Relaxed structures from a DFT study of Si on Al's site at the threading edge (a-type) dislocation in AlN (P63mc)

They can include metastable forms and reference structures, such as a clean host or a free molecule. Learned potentials proposed many of the starting structures, and made any amorphous part.

The defect in the dipole's cell (Al339N340Si, charge -2, net moment 1 μB), relaxed in r2SCAN:
680
Lattice="26.4386 0 -0.0002 1.6211 26.9622 -0.0001 0 0 9.9566" pbc="T T T"
Al 19.931 21.885 0.008
Al 18.752 24.629 0
N 8.99 9.063 1.826
N 22.218 16.233 1.82
N 23.612 18.934 1.776
N 21.017 19.19 1.818
N 19.895 21.989 1.823
N 22.169 0.135 1.899
N 18.9 0.18 1.902
N 25.48 0.257 1.896
N 2.366 0.435 1.896
N 15.566 0.384 1.903
N 5.68 0.609 1.899
N 12.247 0.585 1.902
N 8.963 0.682 1.902
N 20.556 2.815 1.898
N 23.786 2.825 1.898
N 0.623 2.937 1.898
N 17.313 2.902 1.902
N 3.94 3.11 1.9
N 14.006 3.09 1.904
N 7.3 3.316 1.904
N 10.65 3.312 1.906
N 19.002 5.522 1.898
N 22.175 5.48 1.895
N 25.359 5.52 1.897
N 2.148 5.646 1.901
N 15.799 5.645 1.904
N 5.445 5.862 1.909
N 12.512 5.867 1.913
N 8.975 6.256 1.938
N 20.658 8.196 1.888
N 23.718 8.186 1.888
N 17.619 8.296 1.889
N 26.771 8.272 1.888
N 3.337 8.455 1.885
N 14.634 8.477 1.886
N 6.217 8.744 1.862
N 11.763 8.756 1.863
N 22.196 10.892 1.878
N 25.181 10.937 1.879
N 19.219 10.974 1.879
N 1.692 11.107 1.882
N 16.283 11.159 1.882
N 4.596 11.361 1.878
N 13.38 11.385 1.876
N 7.491 11.615 1.864
N 10.486 11.621 1.863
N 20.729 13.633 1.868
N 23.681 13.596 1.869
N 17.823 13.848 1.875
N 26.607 13.757 1.875
N 3.07 14.01 1.88
N 14.907 14.052 1.877
N 5.995 14.227 1.876
N 11.98 14.242 1.875
N 8.988 14.305 1.874
N 25.111 16.378 1.863
N 19.357 16.529 1.863
N 1.55 16.668 1.876
N 16.431 16.729 1.871
N 4.487 16.869 1.879
N 13.485 16.896 1.877
N 7.478 16.976 1.88
N 10.492 16.984 1.879
N 26.391 19.312 1.87
N 18.041 19.39 1.856
N 2.9 19.506 1.877
N 15.06 19.548 1.876
N 5.92 19.628 1.882
N 8.975 19.678 1.884
N 12.031 19.65 1.882
N 24.178 21.8 1.852
N 16.797 22.149 1.876
N 27.451 22.056 1.879
N 4.209 22.22 1.887
N 7.377 22.318 1.889
N 10.528 22.34 1.889
N 13.666 22.282 1.887
N 22.151 24.375 1.905
N 25.537 24.525 1.892
N 2.433 24.732 1.891
N 18.718 24.658 1.906
N 15.416 24.849 1.895
N 5.712 24.894 1.893
N 8.951 24.983 1.895
N 12.173 24.969 1.896
Al 22.2 17.968 2.44
Al 22.164 1.94 2.476
Al 18.921 1.981 2.478
Al 25.441 2.049 2.476
Al 2.313 2.221 2.478
Al 15.626 2.167 2.482
Al 5.649 2.406 2.479
Al 12.299 2.381 2.481
Al 8.975 2.49 2.48
Al 20.577 4.61 2.481
Al 23.771 4.62 2.48
Al 0.558 4.725 2.482
Al 17.376 4.697 2.482
Al 3.834 4.893 2.485
Al 14.119 4.875 2.487
Al 7.198 5.102 2.505
Al 10.766 5.097 2.507
Al 19.105 7.319 2.484
Al 22.183 7.275 2.483
Al 25.27 7.314 2.484
Al 1.903 7.434 2.488
Al 16.057 7.439 2.487
Al 4.907 7.624 2.49
Al 13.07 7.631 2.49
Al 7.739 7.929 2.495
Al 10.248 7.938 2.498
Al 20.683 9.99 2.482
Al 23.698 9.978 2.482
Al 17.696 10.096 2.483
Al 26.704 10.066 2.484
Al 3.226 10.251 2.484
Al 14.756 10.281 2.482
Al 6.128 10.518 2.48
Al 11.856 10.533 2.48
Al 8.992 10.76 2.479
Al 22.192 12.676 2.477
Al 25.181 12.721 2.48
Al 19.22 12.768 2.477
Al 1.687 12.901 2.481
Al 16.306 12.968 2.477
Al 4.595 13.149 2.481
Al 13.392 13.178 2.479
Al 7.51 13.366 2.484
Al 10.474 13.373 2.483
Al 20.71 15.416 2.468
Al 23.687 15.365 2.472
Al 26.619 15.544 2.476
Al 17.839 15.665 2.471
Al 3.074 15.806 2.479
Al 14.919 15.854 2.476
Al 6.008 16.002 2.483
Al 11.974 16.021 2.481
Al 8.99 16.076 2.483
Al 25.071 18.155 2.466
Al 19.475 18.381 2.455
Al 1.479 18.467 2.476
Al 16.524 18.536 2.473
Al 4.439 18.656 2.478
Al 13.531 18.687 2.477
Al 7.461 18.758 2.48
Al 10.502 18.768 2.48
Al 22.85 20.507 2.464
Al 25.914 21.066 2.456
Al 18.369 21.177 2.46
Al 2.657 21.283 2.465
Al 15.218 21.337 2.472
Al 5.819 21.412 2.473
Al 12.092 21.438 2.475
Al 8.962 21.464 2.476
Al 20.336 23.609 2.48
Al 23.884 23.579 2.457
Al 27.255 23.829 2.463
Al 17.028 23.912 2.468
Al 4.108 24.002 2.47
Al 7.351 24.106 2.474
Al 10.563 24.129 2.475
Al 13.775 24.066 2.472
Al 22.141 26.204 2.471
Al 25.465 26.321 2.468
Al 18.812 26.416 2.483
Al 2.359 26.514 2.472
Al 15.494 26.63 2.476
Al 5.675 26.683 2.474
Al 8.956 26.779 2.475
Al 12.212 26.762 2.476
N 7.705 7.843 4.348
N 10.278 7.846 4.349
N 8.991 10.73 4.336
N 22.145 17.968 4.298
N 25.077 18.122 4.341
N 19.382 18.249 4.331
N 23.084 20.584 4.286
N 18.224 21.168 4.346
N 18.918 2.01 4.391
N 22.169 1.968 4.388
N 25.448 2.081 4.386
N 15.623 2.196 4.393
N 2.317 2.255 4.388
N 5.654 2.437 4.393
N 12.289 2.414 4.396
N 8.973 2.517 4.395
N 20.58 4.625 4.386
N 23.773 4.637 4.384
N 0.557 4.747 4.385
N 17.379 4.713 4.389
N 3.831 4.917 4.39
N 14.121 4.896 4.394
N 7.212 5.137 4.398
N 10.743 5.133 4.401
N 19.111 7.314 4.377
N 22.185 7.275 4.377
N 25.268 7.315 4.377
N 1.89 7.43 4.375
N 16.071 7.427 4.377
N 4.876 7.602 4.369
N 13.101 7.604 4.37
N 20.683 9.975 4.371
N 23.702 9.967 4.371
N 17.691 10.074 4.372
N 26.709 10.053 4.372
N 3.232 10.231 4.371
N 14.749 10.255 4.372
N 6.132 10.49 4.361
N 11.851 10.501 4.361
N 19.209 12.736 4.364
N 22.193 12.654 4.361
N 25.188 12.706 4.366
N 1.703 12.878 4.369
N 16.285 12.93 4.368
N 4.61 13.126 4.368
N 13.374 13.15 4.367
N 7.518 13.344 4.359
N 10.464 13.35 4.358
N 20.702 15.371 4.352
N 23.679 15.351 4.355
N 26.632 15.518 4.36
N 17.806 15.604 4.359
N 3.087 15.783 4.369
N 14.896 15.823 4.366
N 6.017 15.985 4.367
N 11.959 16.001 4.366
N 8.987 16.061 4.366
N 1.484 18.444 4.365
N 16.483 18.504 4.363
N 4.443 18.643 4.371
N 13.509 18.671 4.37
N 7.459 18.751 4.373
N 10.492 18.759 4.372
N 25.997 21.085 4.372
N 2.68 21.288 4.377
N 15.174 21.34 4.375
N 5.823 21.417 4.379
N 12.076 21.441 4.378
N 8.957 21.468 4.379
N 20.382 23.649 4.396
N 23.918 23.628 4.384
N 27.272 23.866 4.381
N 4.114 24.027 4.382
N 17.01 23.955 4.385
N 7.352 24.125 4.383
N 10.557 24.146 4.384
N 13.763 24.089 4.384
N 22.146 26.243 4.393
N 18.815 26.441 4.396
N 25.477 26.364 4.384
N 2.369 26.553 4.384
N 5.681 26.714 4.387
N 15.483 26.668 4.39
N 8.956 26.804 4.388
N 12.205 26.79 4.389
Al 5.433 5.87 4.945
Al 12.532 5.869 4.947
Al 8.987 6.308 4.866
Al 8.991 9.004 4.949
Al 22.183 16.283 4.938
Al 19.332 16.514 4.946
Al 23.534 18.955 4.917
Al 20.886 19.319 4.921
Al 26.355 19.305 4.949
Al 18.068 19.391 4.938
Al 24.237 21.806 4.931
Al 22.161 0.145 4.958
Al 18.892 0.182 4.962
Al 25.476 0.281 4.961
Al 15.581 0.381 4.967
Al 2.365 0.462 4.964
Al 5.682 0.63 4.964
Al 12.255 0.599 4.965
Al 8.968 0.697 4.964
Al 20.552 2.821 4.965
Al 23.783 2.838 4.963
Al 17.313 2.911 4.965
Al 0.62 2.958 4.964
Al 3.939 3.134 4.963
Al 14.014 3.101 4.965
Al 7.302 3.34 4.958
Al 10.655 3.331 4.959
Al 19.006 5.525 4.966
Al 22.174 5.485 4.966
Al 25.354 5.529 4.965
Al 15.812 5.648 4.962
Al 2.136 5.657 4.962
Al 20.658 8.192 4.969
Al 23.715 8.184 4.969
Al 17.624 8.287 4.97
Al 26.767 8.268 4.97
Al 3.33 8.442 4.971
Al 14.643 8.46 4.97
Al 6.221 8.71 4.962
Al 11.761 8.72 4.962
Al 22.192 10.886 4.969
Al 25.182 10.931 4.971
Al 19.212 10.962 4.969
Al 1.7 11.093 4.971
Al 16.275 11.14 4.968
Al 4.608 11.34 4.969
Al 13.372 11.364 4.968
Al 7.504 11.588 4.968
Al 10.478 11.594 4.968
Al 20.719 13.625 4.963
Al 23.674 13.598 4.964
Al 26.615 13.747 4.969
Al 17.807 13.828 4.963
Al 3.083 13.993 4.969
Al 14.898 14.036 4.965
Al 6.008 14.209 4.97
Al 11.972 14.226 4.969
Al 8.991 14.292 4.969
Al 25.103 16.376 4.958
Al 1.55 16.653 4.965
Al 16.432 16.72 4.958
Al 4.491 16.856 4.97
Al 13.485 16.886 4.967
Al 7.482 16.967 4.971
Al 10.493 16.976 4.97
Al 2.885 19.499 4.968
Al 15.07 19.547 4.964
Al 5.915 19.625 4.971
Al 12.036 19.648 4.969
Al 8.976 19.676 4.971
Al 20.018 21.717 5.007
Al 27.466 22.074 4.961
Al 4.209 22.232 4.966
Al 16.811 22.152 4.965
Al 7.379 22.327 4.968
Al 10.533 22.346 4.969
Al 13.675 22.286 4.968
Al 22.114 24.37 4.952
Al 18.765 24.597 4.967
Al 25.526 24.552 4.953
Al 2.428 24.759 4.962
Al 5.712 24.914 4.965
Al 15.435 24.858 4.966
Al 8.956 24.998 4.966
Al 12.183 24.98 4.966
N 6.216 8.744 6.84
N 11.763 8.756 6.841
N 8.99 9.063 6.805
N 7.491 11.615 6.842
N 10.486 11.621 6.842
N 23.672 13.613 6.843
N 20.738 13.65 6.844
N 22.217 16.324 6.844
N 25.11 16.377 6.834
N 19.346 16.517 6.84
N 16.43 16.728 6.848
N 23.554 18.882 6.824
N 26.367 19.312 6.837
N 18.056 19.384 6.832
N 22.17 0.135 6.877
N 18.901 0.178 6.881
N 25.479 0.255 6.875
N 2.366 0.435 6.875
N 15.568 0.381 6.881
N 5.68 0.609 6.878
N 12.247 0.585 6.88
N 8.963 0.682 6.881
N 20.556 2.815 6.876
N 23.786 2.825 6.876
N 0.623 2.937 6.877
N 17.313 2.902 6.88
N 3.94 3.11 6.878
N 14.007 3.089 6.882
N 7.3 3.316 6.882
N 10.65 3.311 6.884
N 19.002 5.522 6.876
N 22.175 5.481 6.874
N 25.359 5.521 6.875
N 2.147 5.646 6.88
N 15.799 5.645 6.882
N 5.445 5.863 6.888
N 12.513 5.866 6.891
N 8.975 6.256 6.916
N 20.658 8.197 6.866
N 23.717 8.188 6.866
N 17.62 8.297 6.867
N 26.77 8.274 6.867
N 3.337 8.455 6.864
N 14.635 8.477 6.865
N 22.196 10.897 6.857
N 25.177 10.942 6.858
N 19.222 10.978 6.857
N 1.692 11.108 6.86
N 16.284 11.158 6.86
N 4.595 11.361 6.856
N 13.381 11.385 6.855
N 17.822 13.844 6.854
N 26.604 13.759 6.853
N 3.068 14.012 6.858
N 14.908 14.051 6.855
N 5.994 14.227 6.854
N 11.981 14.243 6.853
N 8.987 14.305 6.852
N 1.546 16.67 6.855
N 4.485 16.87 6.857
N 13.485 16.897 6.855
N 7.477 16.976 6.858
N 10.491 16.984 6.857
N 21.039 19.068 6.881
N 2.893 19.508 6.855
N 5.917 19.628 6.861
N 15.062 19.55 6.854
N 8.974 19.678 6.862
N 12.031 19.651 6.861
N 24.175 21.78 6.855
N 19.951 21.953 6.872
N 16.807 22.146 6.861
N 27.452 22.055 6.865
N 4.209 22.22 6.866
N 7.378 22.318 6.868
N 10.528 22.34 6.868
N 13.668 22.282 6.867
N 22.153 24.376 6.88
N 25.537 24.521 6.871
N 18.723 24.649 6.876
N 2.433 24.732 6.87
N 15.418 24.847 6.874
N 5.712 24.894 6.872
N 8.951 24.983 6.874
N 12.174 24.969 6.874
Al 17.83 15.656 7.448
Si 22.208 17.977 7.423
Al 25.082 18.139 7.447
Al 19.447 18.338 7.447
Al 1.469 18.472 7.449
Al 16.526 18.537 7.44
Al 22.787 20.538 7.422
Al 25.917 21.064 7.436
Al 18.381 21.173 7.425
Al 2.659 21.284 7.447
Al 15.221 21.338 7.447
Al 20.338 23.617 7.436
Al 23.88 23.581 7.43
Al 27.255 23.83 7.443
Al 17.034 23.911 7.443
Al 4.108 24.002 7.449
Al 22.143 26.205 7.445
Al 25.464 26.319 7.447
Al 22.165 1.94 7.453
Al 18.921 1.98 7.455
Al 25.44 2.048 7.455
Al 2.313 2.221 7.457
Al 15.627 2.165 7.459
Al 5.649 2.406 7.457
Al 12.299 2.38 7.459
Al 8.975 2.49 7.458
Al 20.577 4.61 7.459
Al 23.771 4.62 7.458
Al 0.557 4.726 7.46
Al 17.377 4.697 7.461
Al 3.834 4.893 7.463
Al 14.119 4.874 7.465
Al 7.198 5.102 7.483
Al 10.767 5.096 7.486
Al 19.106 7.319 7.463
Al 22.183 7.276 7.462
Al 25.27 7.315 7.463
Al 1.902 7.435 7.466
Al 16.058 7.439 7.466
Al 4.907 7.624 7.468
Al 13.07 7.631 7.469
Al 7.738 7.929 7.473
Al 10.248 7.938 7.477
Al 20.684 9.991 7.46
Al 23.698 9.979 7.461
Al 17.698 10.098 7.461
Al 26.702 10.068 7.462
Al 3.225 10.251 7.462
Al 14.756 10.281 7.46
Al 6.128 10.518 7.459
Al 11.856 10.533 7.458
Al 8.992 10.76 7.457
Al 22.192 12.68 7.457
Al 25.175 12.727 7.456
Al 19.225 12.773 7.454
Al 1.685 12.901 7.459
Al 16.305 12.965 7.456
Al 4.594 13.15 7.459
Al 13.392 13.178 7.457
Al 7.509 13.366 7.462
Al 10.474 13.373 7.461
Al 20.699 15.424 7.451
Al 23.695 15.373 7.454
Al 26.619 15.543 7.455
Al 3.071 15.808 7.457
Al 14.918 15.854 7.453
Al 6.007 16.003 7.461
Al 11.974 16.021 7.459
Al 8.989 16.077 7.461
Al 4.435 18.657 7.456
Al 13.532 18.687 7.454
Al 7.459 18.759 7.458
Al 10.502 18.768 7.458
Al 5.819 21.412 7.452
Al 12.093 21.438 7.454
Al 8.962 21.464 7.455
Al 7.351 24.106 7.452
Al 10.563 24.129 7.453
Al 13.776 24.066 7.451
Al 18.813 26.411 7.452
Al 2.359 26.514 7.451
Al 15.495 26.628 7.454
Al 5.675 26.683 7.453
Al 8.956 26.779 7.454
Al 12.212 26.762 7.454
N 22.192 17.924 9.175
N 4.876 7.602 9.347
N 13.101 7.605 9.349
N 7.705 7.843 9.326
N 10.278 7.846 9.328
N 20.683 9.976 9.349
N 23.702 9.967 9.349
N 17.691 10.076 9.349
N 26.71 10.053 9.349
N 3.232 10.231 9.35
N 6.132 10.49 9.339
N 11.851 10.501 9.339
N 8.991 10.73 9.314
N 19.21 12.739 9.34
N 22.194 12.656 9.341
N 25.19 12.703 9.341
N 1.703 12.879 9.347
N 16.289 12.935 9.346
N 4.61 13.126 9.346
N 13.375 13.15 9.345
N 7.518 13.344 9.337
N 10.464 13.351 9.336
N 23.696 15.339 9.322
N 20.699 15.373 9.321
N 26.633 15.52 9.339
N 17.817 15.619 9.338
N 3.087 15.783 9.346
N 14.898 15.824 9.344
N 6.017 15.985 9.345
N 11.96 16.001 9.344
N 8.987 16.062 9.344
N 25.081 18.121 9.308
N 19.423 18.288 9.328
N 1.48 18.446 9.34
N 16.495 18.503 9.335
N 4.441 18.644 9.349
N 13.514 18.671 9.348
N 22.894 20.582 9.283
N 18.266 21.154 9.324
N 18.918 2.013 9.368
N 22.17 1.969 9.366
N 25.447 2.079 9.364
N 15.622 2.199 9.37
N 2.317 2.253 9.366
N 5.653 2.436 9.372
N 12.29 2.414 9.374
N 8.973 2.516 9.373
N 20.58 4.626 9.364
N 23.773 4.638 9.363
N 0.557 4.746 9.364
N 17.378 4.715 9.367
N 3.83 4.917 9.368
N 14.12 4.897 9.372
N 7.212 5.136 9.376
N 10.743 5.133 9.379
N 19.111 7.315 9.355
N 22.185 7.276 9.355
N 25.268 7.315 9.355
N 1.89 7.429 9.353
N 16.071 7.428 9.355
N 14.75 10.256 9.35
N 7.459 18.751 9.351
N 10.494 18.759 9.351
N 25.94 21.067 9.351
N 2.663 21.286 9.357
N 15.191 21.336 9.352
N 5.818 21.417 9.358
N 12.081 21.44 9.357
N 8.957 21.468 9.357
N 23.896 23.623 9.355
N 20.374 23.688 9.361
N 27.261 23.859 9.358
N 4.111 24.025 9.361
N 17.018 23.951 9.362
N 7.351 24.124 9.362
N 10.558 24.145 9.362
N 13.766 24.087 9.362
N 22.145 26.249 9.37
N 25.473 26.359 9.363
N 2.366 26.549 9.362
N 18.812 26.451 9.369
N 5.68 26.713 9.365
N 15.484 26.667 9.369
N 8.956 26.803 9.367
N 12.205 26.789 9.368
Al 8.987 6.308 9.845
Al 22.161 0.147 9.938
Al 18.892 0.188 9.94
Al 25.473 0.278 9.939
Al 15.578 0.388 9.946
Al 2.363 0.46 9.942
Al 5.682 0.629 9.943
Al 12.255 0.598 9.944
Al 8.969 0.696 9.943
Al 20.552 2.823 9.943
Al 23.783 2.838 9.942
Al 17.313 2.913 9.943
Al 0.619 2.957 9.942
Al 3.938 3.133 9.941
Al 14.013 3.103 9.943
Al 7.302 3.34 9.936
Al 10.655 3.331 9.937
Al 19.006 5.526 9.944
Al 22.174 5.485 9.944
Al 25.354 5.529 9.943
Al 15.811 5.649 9.94
Al 2.136 5.656 9.94
Al 5.433 5.869 9.923
Al 12.532 5.87 9.925
Al 20.658 8.192 9.947
Al 23.715 8.184 9.948
Al 17.624 8.288 9.948
Al 26.767 8.268 9.948
Al 3.33 8.442 9.949
Al 14.643 8.461 9.949
Al 6.221 8.71 9.94
Al 11.761 8.72 9.941
Al 8.991 9.004 9.927
Al 22.193 10.886 9.949
Al 25.183 10.93 9.949
Al 19.212 10.964 9.947
Al 1.7 11.094 9.949
Al 16.277 11.143 9.946
Al 4.608 11.34 9.947
Al 13.372 11.364 9.946
Al 7.504 11.588 9.946
Al 10.478 11.594 9.946
Al 20.718 13.625 9.946
Al 23.679 13.591 9.949
Al 26.615 13.747 9.947
Al 17.811 13.835 9.942
Al 3.083 13.993 9.947
Al 14.898 14.036 9.944
Al 6.009 14.209 9.949
Al 11.972 14.226 9.947
Al 8.991 14.292 9.947
Al 22.198 16.242 9.922
Al 25.105 16.376 9.947
Al 19.344 16.523 9.938
Al 1.552 16.654 9.943
Al 16.431 16.72 9.939
Al 4.492 16.856 9.949
Al 13.485 16.886 9.946
Al 7.482 16.968 9.949
Al 10.493 16.976 9.948
Al 23.55 18.962 9.89
Al 20.958 19.277 9.903
Al 26.353 19.296 9.945
Al 18.062 19.383 9.935
Al 2.882 19.497 9.947
Al 15.075 19.543 9.943
Al 5.914 19.625 9.949
Al 12.039 19.647 9.948
Al 8.977 19.676 9.949
Al 24.162 21.796 9.904
Al 16.823 22.149 9.945
Al 27.436 22.065 9.936
Al 4.201 22.23 9.944
Al 7.378 22.327 9.946
Al 10.536 22.346 9.947
Al 13.683 22.284 9.946
Al 22.117 24.387 9.936
Al 25.517 24.544 9.933
Al 2.422 24.754 9.94
Al 5.71 24.912 9.943
Al 15.436 24.856 9.944
Al 8.956 24.997 9.944
Al 12.184 24.979 9.944
